Relaxed structures from a DFT study of Cu on Ni's site at the antiphase boundary on (112) in NiAl (Pm-3m)

They can include metastable forms and reference structures, such as a clean host or a free molecule. Learned potentials proposed many of the starting structures, and made any amorphous part.

A guest at one site (Al84CuNi83), relaxed in r2SCAN:
168
Lattice="8.1003 0 0 0 9.9208 0 -2.0251 -2.4997 24.6949" pbc="T T T"
Al 2.025 0.839 0.508
Al 6.075 0.839 0.509
Ni 2.025 3.32 0.513
Ni 6.075 3.319 0.512
Al 2.025 5.799 0.507
Al 6.076 5.799 0.508
Ni 2.025 8.28 0.511
Ni 6.075 8.28 0.511
Ni 0 1.665 1.678
Ni 4.05 1.662 1.679
Al 0 4.145 1.676
Al 4.05 4.144 1.678
Ni 0 6.626 1.677
Ni 4.05 6.624 1.677
Al 0 9.106 1.677
Al 4.05 9.104 1.678
Ni 2.026 0.011 2.849
Ni 6.075 0.011 2.849
Al 2.026 2.49 2.847
Al 6.075 2.49 2.847
Ni 2.026 4.971 2.847
Ni 6.075 4.971 2.847
Al 2.026 7.451 2.845
Al 6.075 7.451 2.845
Al 0 0.839 4.015
Al 4.05 0.837 4.02
Ni 0 3.315 4.01
Ni 4.05 3.313 4.013
Al 0 5.8 4.011
Al 4.051 5.797 4.017
Ni 0.001 8.278 4.011
Ni 4.051 8.272 4.013
Ni 2.024 1.67 5.19
Ni 6.077 1.67 5.19
Al 2.026 4.149 5.182
Al 6.075 4.149 5.182
Ni 2.026 6.63 5.184
Ni 6.076 6.63 5.184
Al 2.028 9.11 5.183
Al 6.074 9.11 5.183
Ni 0.001 0.019 6.347
Ni 0.001 4.987 6.34
Ni 4.051 0.019 6.361
Al 0 2.494 6.362
Al 4.051 2.493 6.363
Ni 4.051 4.979 6.357
Al 0.001 7.457 6.357
Al 4.05 7.454 6.363
Al 2.02 0.848 7.524
Al 6.081 0.847 7.524
Ni 2.021 3.331 7.512
Ni 6.08 3.331 7.511
Al 2.026 5.811 7.519
Al 6.075 5.811 7.519
Ni 2.024 8.291 7.511
Ni 6.077 8.291 7.51
Al 0 -0.831 8.696
Al 4.05 -0.846 8.701
Ni 4.05 1.638 8.724
Al 0 4.141 8.674
Al 4.05 4.117 8.698
Ni 0 6.624 8.721
Ni 4.05 6.607 8.735
Ni 0 1.669 8.751
Ni 2.015 0.061 9.816
Ni 6.085 0.06 9.816
Al 2.051 2.559 9.833
Al 6.051 2.558 9.833
Ni 2.019 5.014 9.805
Ni 6.081 5.013 9.805
Al 2.026 7.529 9.842
Al 6.075 7.528 9.842
Al 4.05 0.635 10.979
Al 0 0.652 11.003
Al 4.05 5.602 10.985
Al 0 5.684 10.979
Ni 4.051 3.104 11.124
Ni 0 8.111 11.102
Ni 4.051 8.069 11.116
Cu 0 3.189 11.164
Ni 2.028 -0.677 12.272
Ni 6.072 -0.676 12.273
Ni 2.028 4.284 12.265
Ni 6.072 4.285 12.266
Al 2.067 1.78 12.401
Al 6.034 1.781 12.401
Al 2.036 6.758 12.388
Al 6.064 6.759 12.388
Al 0 -0.08 13.539
Al 4.05 -0.077 13.542
Ni 0 2.419 13.532
Al 0 4.892 13.539
Al 4.05 4.884 13.541
Ni 0 7.398 13.549
Ni 4.05 2.448 13.594
Ni 4.05 7.394 13.574
Ni 2.023 5.789 14.646
Ni 6.076 5.789 14.646
Ni 2.023 0.825 14.656
Ni 6.077 0.825 14.656
Al 2.016 3.32 14.674
Al 6.083 3.321 14.674
Al 2.023 8.279 14.677
Al 6.076 8.279 14.677
Al 0 1.639 15.848
Al 0 6.599 15.849
Ni 4.05 -0.855 15.871
Ni 0 -0.843 15.869
Al 4.05 1.629 15.861
Ni 0 4.116 15.867
Ni 4.05 4.105 15.869
Al 4.05 6.59 15.857
Al 2.025 -0.012 17.018
Al 6.075 -0.012 17.018
Ni 2.022 2.463 17.019
Ni 6.077 2.463 17.019
Al 2.024 4.949 17.014
Al 6.075 4.949 17.014
Ni 2.024 7.424 17.021
Ni 6.076 7.424 17.021
Al -0.001 -1.665 18.194
Al 4.05 -1.67 18.195
Ni 0 0.816 18.188
Ni 4.05 0.811 18.192
Al 0 3.296 18.193
Al 4.05 3.291 18.194
Ni 0 5.778 18.189
Ni 4.05 5.769 18.187
Ni 2.025 -0.831 19.366
Ni 6.074 -0.831 19.366
Al 2.025 1.646 19.359
Al 6.075 1.646 19.359
Ni 2.025 4.129 19.364
Ni 6.075 4.13 19.364
Al 2.026 6.606 19.359
Al 6.074 6.606 19.358
Al 0 -0.007 20.529
Al 4.05 -0.008 20.531
Ni 0 2.473 20.526
Ni 4.05 2.471 20.528
Al 0 4.953 20.529
Al 4.05 4.952 20.529
Ni 0 7.432 20.526
Ni 4.05 7.431 20.529
Al 2.025 -1.662 21.699
Al 6.075 -1.662 21.699
Ni 2.025 0.819 21.698
Ni 6.075 0.819 21.698
Al 2.025 3.299 21.698
Al 6.075 3.299 21.698
Ni 2.025 5.78 21.698
Ni 6.075 5.78 21.697
Ni 0 -0.836 22.863
Ni 4.05 -0.836 22.865
Al 0 1.644 22.867
Al 4.05 1.644 22.868
Ni 0 4.125 22.863
Ni 4.05 4.124 22.863
Al 0 6.605 22.867
Al 4.05 6.605 22.868
Al 2.024 -0.009 24.036
Al 6.076 -0.008 24.035
Ni 2.025 2.471 24.036
Ni 6.075 2.472 24.034
Al 2.025 4.952 24.035
Al 6.075 4.952 24.035
Ni 2.025 7.432 24.036
Ni 6.075 7.433 24.036

A guest at one site (Al84CuNi83), relaxed in r2SCAN:
168
Lattice="8.1003 0 0 0 9.9208 0 -2.0251 -2.4997 24.6949" pbc="T T T"
Al 2.025 0.834 0.506
Al 6.075 0.833 0.507
Ni 2.025 3.315 0.51
Ni 6.075 3.314 0.512
Al 2.025 5.794 0.507
Al 6.075 5.793 0.508
Ni 2.025 8.275 0.51
Ni 6.075 8.273 0.511
Ni 0 1.656 1.675
Ni 4.051 1.656 1.675
Al 0 4.137 1.677
Al 4.05 4.137 1.677
Ni 0 6.616 1.677
Ni 4.05 6.616 1.677
Al 0 9.097 1.675
Al 4.05 9.097 1.675
Ni 2.025 0.002 2.845
Ni 6.075 -0.001 2.846
Al 2.025 2.483 2.841
Al 6.076 2.479 2.846
Ni 6.076 4.96 2.849
Al 2.026 7.442 2.842
Al 6.076 7.439 2.844
Ni 2.025 4.966 2.85
Al -0.001 0.824 4.014
Al 4.052 0.824 4.014
Ni 0.001 3.3 4.009
Ni 4.05 3.299 4.009
Al -0.001 5.783 4.016
Al 4.052 5.783 4.016
Ni 0.001 8.261 4.007
Ni 4.05 8.261 4.008
Ni 2.026 1.658 5.174
Ni 6.076 1.651 5.19
Al 2.026 4.134 5.181
Al 6.076 4.132 5.18
Ni 2.026 6.614 5.18
Ni 6.076 6.613 5.185
Al 2.026 9.094 5.177
Al 6.076 9.094 5.178
Ni 0.004 0 6.353
Ni 4.048 0 6.353
Al 0.001 2.475 6.36
Al 4.05 2.475 6.36
Ni -0.001 4.957 6.355
Ni 4.053 4.957 6.356
Al 0.003 7.433 6.354
Al 4.048 7.433 6.354
Al 2.025 0.835 7.5
Al 6.075 0.828 7.52
Ni 2.026 3.308 7.509
Ni 6.076 3.309 7.508
Al 2.025 5.786 7.515
Al 6.075 5.785 7.52
Ni 2.026 8.272 7.503
Ni 6.076 8.261 7.492
Al -0.019 -0.867 8.684
Al 4.07 -0.867 8.684
Ni 0.005 1.632 8.735
Ni 4.045 1.632 8.735
Al -0.001 4.104 8.699
Al 4.052 4.104 8.699
Ni 0 6.593 8.724
Ni 4.05 6.594 8.724
Ni 6.075 0.012 9.797
Al 6.075 2.536 9.841
Al 2.025 2.582 9.845
Ni 2.025 4.999 9.809
Ni 6.075 4.982 9.811
Al 2.025 7.468 9.83
Al 6.076 7.49 9.831
Cu 2.025 0.024 9.85
Al -0.045 0.675 11.007
Al 4.095 0.675 11.007
Al -0.003 5.625 10.99
Al 4.053 5.626 10.99
Ni -0.003 3.134 11.11
Ni 4.053 3.135 11.11
Ni -0.008 8.097 11.099
Ni 4.059 8.097 11.099
Ni 2.024 -0.64 12.261
Ni 6.075 -0.631 12.276
Ni 2.024 4.319 12.273
Ni 6.075 4.322 12.276
Al 2.025 1.828 12.395
Al 6.075 1.845 12.413
Al 2.025 6.788 12.388
Al 6.075 6.792 12.391
Al 0.002 -0.057 13.545
Al 4.047 -0.058 13.545
Al 0 4.903 13.542
Al 4.05 4.903 13.542
Ni 0.002 2.459 13.577
Ni 4.048 2.458 13.577
Ni 0.003 7.417 13.564
Ni 4.047 7.416 13.565
Ni 2.025 5.812 14.648
Ni 6.075 5.809 14.65
Ni 2.025 0.85 14.652
Ni 6.075 0.848 14.657
Al 2.025 3.342 14.681
Al 6.075 3.343 14.687
Al 2.025 8.301 14.679
Al 6.075 8.301 14.677
Ni 0 -0.831 15.871
Ni 4.049 -0.831 15.871
Al 0.001 1.653 15.859
Al 4.049 1.652 15.859
Ni 0 4.132 15.874
Ni 4.049 4.132 15.875
Al 0 6.613 15.854
Al 4.05 6.613 15.854
Al 2.025 0.004 17.018
Al 6.075 0.002 17.02
Ni 2.025 2.48 17.026
Ni 6.075 2.475 17.025
Al 2.025 4.965 17.017
Al 6.075 4.964 17.018
Ni 2.025 7.438 17.021
Ni 6.075 7.438 17.02
Al 0 -1.655 18.195
Al 4.05 -1.655 18.195
Ni 0 0.825 18.192
Ni 4.05 0.825 18.192
Al -0.001 3.306 18.197
Al 4.05 3.306 18.197
Ni -0.001 5.785 18.189
Ni 4.05 5.785 18.189
Ni 2.025 -0.821 19.366
Ni 6.075 -0.822 19.367
Al 2.025 1.655 19.362
Al 6.075 1.654 19.362
Ni 2.025 4.138 19.366
Ni 6.075 4.139 19.366
Al 2.025 6.615 19.359
Al 6.075 6.615 19.359
Al 0 -0.001 20.531
Al 4.05 -0.001 20.531
Ni 0 2.479 20.529
Ni 4.05 2.479 20.529
Al 0 4.96 20.53
Al 4.05 4.96 20.53
Ni 0 7.438 20.528
Ni 4.05 7.438 20.527
Al 2.025 -1.658 21.698
Al 6.075 -1.658 21.699
Ni 2.025 0.823 21.7
Ni 6.075 0.823 21.7
Al 2.025 3.303 21.699
Al 6.075 3.303 21.699
Ni 2.025 5.784 21.698
Ni 6.075 5.784 21.699
Ni 0 -0.836 22.863
Ni 4.05 -0.836 22.865
Al 0 1.645 22.868
Al 4.05 1.645 22.868
Ni 0 4.125 22.863
Ni 4.05 4.125 22.864
Al 0 6.605 22.867
Al 4.05 6.605 22.868
Al 2.025 -0.011 24.035
Al 6.075 -0.01 24.035
Ni 2.025 2.469 24.035
Ni 6.076 2.469 24.035
Al 2.025 4.95 24.035
Al 6.075 4.95 24.035
Ni 2.025 7.431 24.035
Ni 6.075 7.43 24.034

A guest at one site (Al84CuNi83), relaxed in r2SCAN:
168
Lattice="8.1003 0 0 0 9.9208 0 -2.0251 -2.4997 24.6949" pbc="T T T"
Al 2.025 0.835 0.506
Al 6.075 0.836 0.506
Ni 2.025 3.316 0.509
Ni 6.075 3.316 0.509
Al 2.024 5.796 0.507
Al 6.076 5.797 0.507
Ni 2.025 8.277 0.511
Ni 6.075 8.277 0.511
Ni 0 1.662 1.674
Ni 4.05 1.659 1.676
Al 0 4.144 1.672
Al 4.05 4.141 1.676
Ni 0 6.627 1.681
Ni 4.05 6.62 1.678
Al 0 9.103 1.675
Al 4.05 9.101 1.676
Ni 2.025 0.009 2.847
Ni 6.075 0.009 2.847
Al 2.026 2.487 2.843
Al 6.075 2.487 2.843
Ni 2.025 4.967 2.847
Ni 6.076 4.968 2.847
Al 2.026 7.446 2.845
Al 6.075 7.446 2.845
Al 0 0.833 4.012
Al 4.05 0.832 4.013
Ni 0 3.312 3.999
Ni 4.05 3.306 4.01
Al 0 5.794 4.016
Al 4.05 5.791 4.014
Ni 0.001 8.271 4.007
Ni 4.051 8.267 4.009
Ni 2.023 1.662 5.187
Ni 6.078 1.662 5.186
Al 2.025 4.143 5.18
Al 6.076 4.143 5.18
Ni 2.028 6.621 5.189
Ni 6.074 6.621 5.189
Al 2.024 9.101 5.177
Al 6.077 9.101 5.177
Ni 0.001 0.01 6.344
Ni 4.051 0.004 6.341
Al 0 2.497 6.342
Al 4.051 2.488 6.358
Ni 0 4.974 6.356
Ni 4.051 4.973 6.353
Al 0 7.448 6.359
Al 4.051 7.448 6.36
Al 2.047 0.837 7.512
Al 6.054 0.837 7.512
Ni 2.033 3.33 7.509
Ni 6.068 3.331 7.509
Al 2.026 5.808 7.522
Al 6.074 5.808 7.522
Ni 2.025 8.289 7.507
Ni 6.076 8.289 7.507
Al 0 -0.866 8.703
Al 4.051 -0.836 8.701
Ni 4.05 1.659 8.732
Al 0 4.143 8.697
Al 4.05 4.13 8.7
Ni 0 6.61 8.736
Ni 4.05 6.619 8.731
Cu 0 1.646 8.76
Ni 2.026 0.055 9.818
Ni 6.075 0.055 9.818
Ni 2.027 5.018 9.812
Ni 6.074 5.018 9.811
Al 2.029 7.525 9.842
Al 6.072 7.525 9.843
Al 2.054 2.583 9.86
Al 6.047 2.583 9.86
Al 0 0.64 11.033
Al 4.05 0.682 10.992
Al 0 5.62 10.995
Al 4.05 5.645 10.992
Ni 0 3.126 11.11
Ni 4.05 3.155 11.134
Ni 0 8.083 11.106
Ni 4.05 8.119 11.11
Ni 2.012 -0.653 12.275
Ni 6.088 -0.653 12.275
Ni 2.015 4.311 12.268
Ni 6.084 4.311 12.267
Al 2.022 1.816 12.392
Al 6.078 1.816 12.392
Al 2.02 6.777 12.389
Al 6.08 6.777 12.389
Al 4.05 -0.085 13.532
Al -0.001 4.888 13.544
Al 4.05 4.875 13.532
Al 0 -0.073 13.564
Ni 0 2.438 13.568
Ni 4.05 2.426 13.571
Ni 0 7.406 13.569
Ni 4.05 7.386 13.561
Ni 2.03 0.833 14.65
Ni 6.07 0.834 14.65
Ni 2.026 5.795 14.646
Ni 6.073 5.795 14.646
Al 2.024 3.326 14.676
Al 6.075 3.326 14.676
Al 2.027 8.285 14.679
Al 6.073 8.285 14.679
Ni 0 -0.85 15.877
Ni 4.05 -0.846 15.867
Al 0 1.636 15.856
Al 4.05 1.635 15.857
Ni 0 4.115 15.871
Ni 4.05 4.112 15.867
Al 0 6.596 15.854
Al 4.05 6.596 15.852
Al 2.026 -0.01 17.017
Al 6.074 -0.01 17.017
Ni 2.025 2.464 17.019
Ni 6.074 2.464 17.019
Al 2.025 4.95 17.014
Al 6.074 4.95 17.014
Ni 2.026 7.423 17.019
Ni 6.074 7.423 17.019
Al -0.001 -1.668 18.196
Al 4.05 -1.666 18.193
Ni 0 0.813 18.189
Ni 4.05 0.815 18.191
Al 0 3.293 18.194
Al 4.05 3.295 18.193
Ni -0.001 5.772 18.188
Ni 4.05 5.775 18.187
Ni 2.025 -0.831 19.365
Ni 6.074 -0.83 19.366
Al 2.025 1.646 19.358
Al 6.075 1.646 19.358
Ni 2.025 4.13 19.364
Ni 6.075 4.13 19.363
Al 2.025 6.606 19.359
Al 6.075 6.606 19.358
Al 0 -0.008 20.529
Al 4.049 -0.007 20.529
Ni 0 2.471 20.527
Ni 4.05 2.473 20.526
Al 0 4.952 20.529
Al 4.05 4.954 20.528
Ni 0 7.431 20.528
Ni 4.05 7.433 20.527
Al 2.025 -1.663 21.698
Al 6.075 -1.663 21.698
Ni 2.025 0.818 21.698
Ni 6.075 0.818 21.697
Al 2.025 3.298 21.697
Al 6.075 3.298 21.697
Ni 2.025 5.779 21.698
Ni 6.075 5.779 21.698
Ni 0 -0.838 22.863
Ni 4.051 -0.838 22.862
Al 0 1.642 22.867
Al 4.05 1.643 22.866
Ni 0 4.121 22.862
Ni 4.051 4.122 22.861
Al 0 6.602 22.867
Al 4.05 6.603 22.867
Al 2.025 -0.011 24.034
Al 6.075 -0.01 24.033
Ni 2.025 2.469 24.034
Ni 6.075 2.47 24.032
Al 2.025 4.949 24.035
Al 6.075 4.949 24.034
Ni 2.025 7.429 24.035
Ni 6.075 7.431 24.034

A guest at one site (Al84CuNi83), relaxed in r2SCAN:
168
Lattice="8.1003 0 0 0 9.9208 0 -2.0251 -2.4997 24.6949" pbc="T T T"
Al 2.025 0.809 0.508
Al 6.076 0.835 0.508
Cu 2.025 3.317 0.513
Ni 6.075 3.318 0.513
Al 2.025 5.824 0.509
Al 6.075 5.799 0.51
Ni 2.025 8.278 0.513
Ni 6.075 8.278 0.513
Ni -0.002 1.664 1.68
Ni 4.053 1.664 1.68
Al -0.025 4.154 1.695
Al 4.075 4.154 1.695
Ni 0.001 6.624 1.681
Ni 4.05 6.624 1.681
Al -0.001 9.104 1.68
Al 4.052 9.104 1.68
Ni 2.025 0.011 2.852
Ni 6.075 0.016 2.851
Al 2.026 2.479 2.88
Al 6.076 2.492 2.853
Ni 2.025 4.97 2.856
Ni 6.075 4.984 2.867
Al 2.025 7.452 2.853
Al 6.076 7.454 2.85
Al 0 0.838 4.024
Al 4.051 0.838 4.024
Ni 0.001 3.315 4.018
Ni 4.05 3.315 4.018
Al 0.003 5.802 4.026
Al 4.048 5.802 4.026
Ni -0.002 8.278 4.013
Ni 4.052 8.278 4.013
Ni 2.026 1.664 5.207
Ni 6.076 1.673 5.191
Al 2.025 4.149 5.192
Al 6.076 4.151 5.191
Ni 2.025 6.627 5.194
Ni 6.076 6.632 5.192
Al 2.025 9.108 5.188
Al 6.076 9.112 5.188
Ni 0.001 0.02 6.364
Ni 4.05 0.02 6.363
Al -0.001 2.494 6.369
Al 4.052 2.493 6.369
Ni 0.001 4.979 6.363
Ni 4.05 4.979 6.363
Al 0 7.455 6.366
Al 4.051 7.455 6.366
Al 2.025 0.844 7.534
Al 6.075 0.849 7.528
Ni 2.025 3.328 7.515
Ni 6.076 3.333 7.513
Al 2.025 5.806 7.53
Al 6.075 5.81 7.528
Ni 2.025 8.286 7.511
Ni 6.076 8.293 7.51
Al 0.001 -0.841 8.705
Al 4.05 -0.841 8.705
Ni 0 1.652 8.736
Ni 4.05 1.651 8.737
Al 0 4.12 8.705
Al 4.051 4.12 8.705
Ni 0.001 6.612 8.734
Ni 4.05 6.612 8.734
Ni 2.025 0.048 9.821
Ni 6.076 0.048 9.815
Al 2.025 2.561 9.844
Al 6.075 2.562 9.843
Ni 2.025 5.008 9.817
Ni 6.076 5.01 9.815
Al 2.025 7.521 9.843
Al 6.075 7.522 9.841
Al -0.001 0.671 10.992
Al 4.051 0.669 10.992
Al -0.001 5.632 10.991
Al 4.051 5.63 10.991
Ni 0 3.14 11.108
Ni 4.05 3.138 11.11
Ni 0 8.101 11.109
Ni 4.05 8.099 11.11
Ni 2.025 -0.656 12.272
Ni 6.074 -0.653 12.27
Ni 2.025 4.305 12.271
Ni 6.074 4.307 12.268
Al 2.026 1.813 12.387
Al 6.074 1.815 12.387
Al 2.026 6.774 12.387
Al 6.075 6.776 12.387
Al 0 -0.078 13.536
Al 4.05 -0.078 13.537
Al -0.001 4.882 13.534
Al 4.05 4.883 13.536
Ni 0 2.434 13.561
Ni 4.05 2.435 13.564
Ni 0 7.395 13.562
Ni 4.05 7.396 13.564
Ni 2.024 0.832 14.644
Ni 6.075 0.833 14.643
Ni 2.024 5.792 14.643
Ni 6.075 5.793 14.643
Al 2.025 3.324 14.673
Al 6.075 3.325 14.673
Al 2.025 8.284 14.674
Al 6.075 8.284 14.674
Al 0 1.635 15.848
Al 4.05 1.634 15.849
Al 0 6.595 15.849
Ni 0 -0.847 15.865
Ni 4.05 -0.85 15.867
Ni 0 4.113 15.863
Ni 4.05 4.112 15.866
Al 4.05 6.594 15.85
Al 2.025 -0.012 17.011
Al 6.075 -0.012 17.011
Ni 2.025 2.462 17.013
Ni 6.075 2.462 17.013
Al 2.024 4.949 17.011
Al 6.075 4.949 17.011
Ni 2.024 7.422 17.016
Ni 6.075 7.422 17.016
Al 0 -1.666 18.189
Al 4.05 -1.67 18.19
Ni 0 0.814 18.182
Ni 4.05 0.81 18.184
Al 0 3.296 18.184
Al 4.05 3.291 18.19
Ni 0 5.778 18.187
Ni 4.05 5.771 18.187
Ni 2.025 -0.831 19.36
Ni 6.075 -0.832 19.36
Al 2.026 1.644 19.352
Al 6.074 1.644 19.352
Ni 2.024 4.128 19.359
Ni 6.076 4.128 19.359
Al 2.025 6.603 19.355
Al 6.075 6.603 19.355
Al 0 -0.009 20.521
Al 4.05 -0.011 20.522
Ni 0 2.475 20.509
Ni 4.05 2.466 20.525
Al 4.05 4.948 20.525
Al 0 4.952 20.526
Ni 0 7.433 20.522
Ni 4.05 7.427 20.524
Al 2.023 -1.669 21.691
Al 6.078 -1.669 21.691
Ni 2.025 0.814 21.693
Ni 6.076 0.814 21.693
Al 2.025 3.295 21.693
Al 6.075 3.295 21.693
Ni 2.027 5.772 21.698
Ni 6.073 5.772 21.698
Ni 4.051 -0.853 22.847
Al 0 1.651 22.835
Ni 0 -0.84 22.857
Al 4.05 1.638 22.863
Ni 0 4.12 22.861
Ni 4.051 4.115 22.862
Al 0 6.599 22.863
Al 4.05 6.597 22.865
Al 2.05 -0.022 24.019
Al 6.051 -0.022 24.019
Ni 2.027 2.467 24.034
Ni 6.073 2.468 24.034
Al 2.026 4.949 24.035
Al 6.074 4.949 24.035
Ni 2.025 7.429 24.033
Ni 6.075 7.428 24.033

A guest at one site (Al84CuNi83), relaxed in r2SCAN:
168
Lattice="8.1003 0 0 0 9.9208 0 -2.0251 -2.4997 24.6949" pbc="T T T"
Al 2.024 0.839 0.51
Al 6.077 0.839 0.51
Ni 2.022 3.32 0.515
Ni 6.078 3.32 0.515
Al 2 5.81 0.525
Al 6.1 5.81 0.525
Ni 2.025 8.281 0.516
Ni 6.075 8.281 0.516
Ni 0 1.669 1.68
Ni 4.05 1.665 1.681
Al 0 4.148 1.684
Al 4.05 4.135 1.711
Ni 0 6.637 1.695
Ni 4.05 6.625 1.685
Al 0 9.11 1.681
Al 4.05 9.107 1.684
Ni 2.023 0.016 2.85
Ni 6.077 0.016 2.85
Al 2.025 2.492 2.853
Al 6.076 2.492 2.853
Ni 2.026 4.974 2.855
Ni 6.075 4.974 2.855
Al 2.028 7.456 2.855
Al 6.073 7.456 2.855
Al 0 0.84 4.023
Al 4.05 0.836 4.022
Ni 0 3.317 4.015
Ni 4.05 3.309 4.031
Al 0 5.799 4.026
Al 4.05 5.798 4.027
Ni 0 8.277 4.016
Ni 4.05 8.272 4.019
Ni 2.026 1.67 5.194
Ni 6.075 1.67 5.194
Al 2.024 4.15 5.19
Al 6.077 4.15 5.19
Ni 2.026 6.629 5.193
Ni 6.076 6.629 5.193
Al 2.025 9.111 5.186
Al 6.076 9.111 5.186
Ni 0 0.021 6.36
Ni 4.05 0.015 6.359
Al 0 2.494 6.366
Al 4.05 2.49 6.372
Ni 0 4.982 6.363
Ni 4.051 4.979 6.365
Al 0 7.455 6.366
Al 4.05 7.453 6.367
Al 2.026 0.847 7.529
Al 6.075 0.847 7.529
Ni 2.025 3.331 7.514
Ni 6.076 3.331 7.514
Al 2.025 5.809 7.528
Al 6.075 5.808 7.529
Ni 2.026 8.292 7.512
Ni 6.075 8.291 7.512
Al 0 -0.84 8.703
Al 4.05 -0.841 8.704
Ni 0 1.651 8.734
Ni 4.05 1.651 8.737
Al 0 4.119 8.705
Al 4.05 4.118 8.706
Ni 0 6.612 8.733
Ni 4.05 6.611 8.734
Ni 2.025 0.049 9.817
Ni 6.075 0.048 9.817
Al 2.025 2.561 9.843
Al 6.076 2.56 9.843
Ni 2.025 5.009 9.815
Ni 6.075 5.008 9.816
Al 2.025 7.521 9.841
Al 6.076 7.521 9.841
Al 0 0.669 10.991
Al 4.05 0.669 10.992
Al 0 5.63 10.99
Al 4.05 5.63 10.991
Ni 0 3.138 11.108
Ni 4.051 3.138 11.109
Ni 0 8.098 11.107
Ni 4.05 8.098 11.107
Ni 2.025 -0.656 12.27
Ni 6.075 -0.657 12.27
Ni 2.024 4.304 12.268
Ni 6.075 4.304 12.269
Al 2.025 1.812 12.386
Al 6.075 1.811 12.387
Al 2.025 6.773 12.385
Al 6.076 6.772 12.386
Al 0 -0.079 13.536
Al 4.05 -0.08 13.536
Al 0 4.882 13.534
Al 4.05 4.881 13.534
Ni 0 2.433 13.56
Ni 4.05 2.433 13.562
Ni 0 7.394 13.56
Ni 4.05 7.393 13.56
Ni 2.025 0.831 14.643
Ni 6.075 0.829 14.644
Ni 2.025 5.791 14.64
Ni 6.075 5.791 14.643
Al 2.025 3.323 14.671
Al 6.075 3.322 14.672
Al 2.025 8.282 14.673
Al 6.075 8.282 14.673
Al 0 1.633 15.848
Al 4.05 1.633 15.848
Al 0.001 6.594 15.848
Al 4.049 6.594 15.848
Ni 4.05 -0.85 15.865
Ni 0 -0.85 15.865
Ni -0.001 4.111 15.862
Ni 4.05 4.11 15.863
Al 2.025 -0.011 17.009
Al 6.075 -0.014 17.011
Ni 2.025 2.463 17.012
Ni 6.075 2.46 17.014
Al 6.075 4.947 17.011
Al 2.025 4.951 17.005
Ni 2.025 7.427 17.017
Ni 6.075 7.42 17.017
Al -0.001 -1.67 18.19
Al 4.05 -1.67 18.19
Ni 0 0.812 18.183
Ni 4.05 0.812 18.184
Al -0.002 3.292 18.187
Al 4.051 3.292 18.187
Ni 0 5.772 18.183
Ni 4.049 5.771 18.183
Ni 2.025 4.133 19.346
Ni 2.025 -0.83 19.358
Ni 6.075 -0.835 19.361
Al 2.025 1.644 19.35
Al 6.075 1.642 19.351
Ni 6.075 4.124 19.361
Al 2.025 6.606 19.354
Al 6.075 6.602 19.354
Al 0.002 -0.014 20.522
Al 4.047 -0.014 20.522
Ni 0 2.467 20.522
Ni 4.05 2.467 20.522
Al 0 4.95 20.524
Al 4.05 4.95 20.524
Ni -0.002 7.426 20.527
Ni 4.052 7.426 20.527
Al 2.025 -1.666 21.693
Al 6.075 -1.668 21.696
Ni 2.025 0.817 21.692
Ni 6.075 0.804 21.682
Al 2.025 3.307 21.666
Al 6.075 3.294 21.693
Ni 2.025 5.776 21.696
Ni 6.075 5.772 21.697
Ni 0.001 -0.839 22.861
Ni 4.05 -0.839 22.861
Al -0.025 1.632 22.851
Al 4.075 1.632 22.852
Ni -0.003 4.121 22.862
Ni 4.053 4.121 22.862
Al -0.001 6.603 22.867
Al 4.051 6.603 22.867
Al 2.025 -0.036 24.035
Al 6.075 -0.011 24.035
Cu 2.025 2.471 24.036
Ni 6.075 2.471 24.036
Al 2.025 4.978 24.037
Al 6.075 4.953 24.037
Ni 2.025 7.431 24.036
Ni 6.075 7.431 24.036
